Relaxed surfaces of CuCd2InS4 (Cm)

Miller indices refer to the conventional cell with roughly a = 15.0 Å, b = 4.1 Å, c = 7.1 Å, beta = 118.0°. A slab's termination, or an adsorbate's site, needn't be the most stable one. Unless it was free, the lattice is the bulk crystal's, which may come from another functional.

A (001) slab (6 Cd, 3 Cu, 3 In and 12 S atoms), relaxed in r2SCAN with the first 13 atoms held:
24
Lattice="4.0344 0 0 2.0172 7.4882 0 0 0 32.2032" pbc="T T F"
S 2.017 3.397 11.519
Cu 4.034 3.218 12.692
Cd 4.034 7.308 13.351
S 4.034 1.191 13.831
S 4.034 4.923 14.36
In 2.017 4.922 15.903
Cd 4.034 1.277 16.316
S 2.017 2.687 16.99
S 2.017 6.64 17.68
Cu 4.034 6.461 18.852
Cd 2.017 3.063 19.512
S 4.034 4.435 19.991
S 2.017 0.678 20.52
S 2.017 5.344 7.521
Cd 4.034 3.974 7.628
S 4.034 1.595 8.33
In 2.017 1.611 9.826
Cd 2.017 5.488 10.039
S 4.034 6.836 10.843
In 4.034 0.513 22.03
Cd 4.034 4.822 22.459
S 2.017 6.01 23.42
S 4.034 2.46 23.649
Cu 2.017 2.281 24.204

A (010) slab (12 Cd, 6 Cu, 6 In and 24 S atoms), relaxed in r2SCAN:
48
Lattice="6.9624 0 0 -0.0143 13.2522 0 0 0 24.4661" pbc="T T F"
S 6.878 2.349 6.905
S -0.008 9.023 6.941
S 2.669 5.788 7.156
S 2.262 12.67 7.16
Cd 2.008 3.4 7.461
Cd 2.052 10.29 7.568
Cu 0.311 0.351 7.814
In 0.636 6.864 7.807
Cd 6.002 3.249 9.035
Cd 5.756 9.977 9.007
S 3.468 8.943 9.112
In 3.592 13.237 9.126
S 3.576 2.487 9.231
Cu 3.324 6.616 9.191
S 5.824 5.89 9.258
S 5.955 12.494 9.274
S 0.047 9.074 11.119
Cu 0.031 0.034 11.21
S 0.072 2.356 11.172
Cd 2.485 9.886 11.243
S 2.245 12.48 11.185
Cd 2.347 3.395 11.295
S 2.528 5.929 11.256
In 0.137 6.584 11.342
In 3.611 13.21 13.124
Cd 5.973 3.26 13.223
Cd 5.821 10.021 13.171
S 6.002 12.555 13.21
S 3.536 2.448 13.347
S 5.734 5.854 13.281
Cu 3.505 6.66 13.256
S 3.546 8.982 13.294
S 2.481 5.868 15.192
S 0.087 9.113 15.235
S 2.335 12.516 15.208
In 0.118 6.61 15.34
Cu 6.798 13.242 15.275
S 6.956 2.317 15.354
Cd 2.514 9.875 15.431
Cd 2.282 3.351 15.459
In 4.124 0.238 16.659
Cu 3.785 6.977 16.652
Cd 5.541 3.664 16.898
Cd 5.482 10.026 17.005
S 5.75 6.043 17.306
S 6.143 12.414 17.31
S 3.48 2.397 17.525
S 3.39 8.975 17.561

A (11-1) slab (6 Cd, 3 Cu, 3 In and 12 S atoms), relaxed in r2SCAN with the first 8 atoms held:
24
Lattice="7.7487 0 0 3.577 6.881 0 0 0 22.628" pbc="T T F"
Cu 6.72 1.745 10.681
S 8.736 2.903 10.714
S 6.781 6.412 10.719
In 4.693 5.065 10.758
Cd 2.916 1.807 11.837
S 10.689 6.567 11.819
S 5.164 2.951 11.947
Cd 8.58 5.068 11.927
S 2.149 1.11 6.955
S 7.868 4.52 7.052
Cu 0.439 0.064 7.875
In 6.057 3.267 7.961
Cd 7.452 6.76 8.174
Cd 1.867 3.133 8.316
S 4.027 4.696 8.37
S 6.224 0.928 8.544
Cu 5.691 3.385 14.177
S 2.219 1.284 14.281
S 7.705 4.614 14.284
In 3.642 6.868 14.271
Cd 4.322 0.091 14.919
Cd 2.136 3.7 14.939
S 6.227 1.493 15.387
S 4.259 4.757 15.373

A (110) slab (6 Cd, 3 Cu, 3 In and 12 S atoms), relaxed in r2SCAN with the first 10 atoms held:
24
Lattice="6.9624 0 0 3.474 6.9263 0 0 0 25.2818" pbc="T T F"
Cu 3.47 5.777 10.373
S 7.022 1.074 11.05
Cd 2.299 2.108 11.364
S 2.516 4.516 12.097
In 7.106 5.178 12.299
S 3.552 0.628 13.022
Cd 5.959 1.434 13.268
S 5.741 3.902 14.019
Cu 3.47 4.602 14.232
S 3.534 6.825 14.909
S 6.767 3.634 7.205
Cd 2.193 3.275 7.866
S 9.638 5.706 8.268
In 7.2 5.803 8.527
S 3.467 1.472 8.975
Cd 5.853 2.476 9.289
S 5.651 4.965 10.323
Cd 2.354 0.784 15.321
S 2.305 3.31 15.698
In 6.962 4.09 16.266
Cd 5.586 0.568 16.788
Cu 3.958 3.126 17.022
S 6.891 6.369 17.18
S 5.814 2.736 17.993
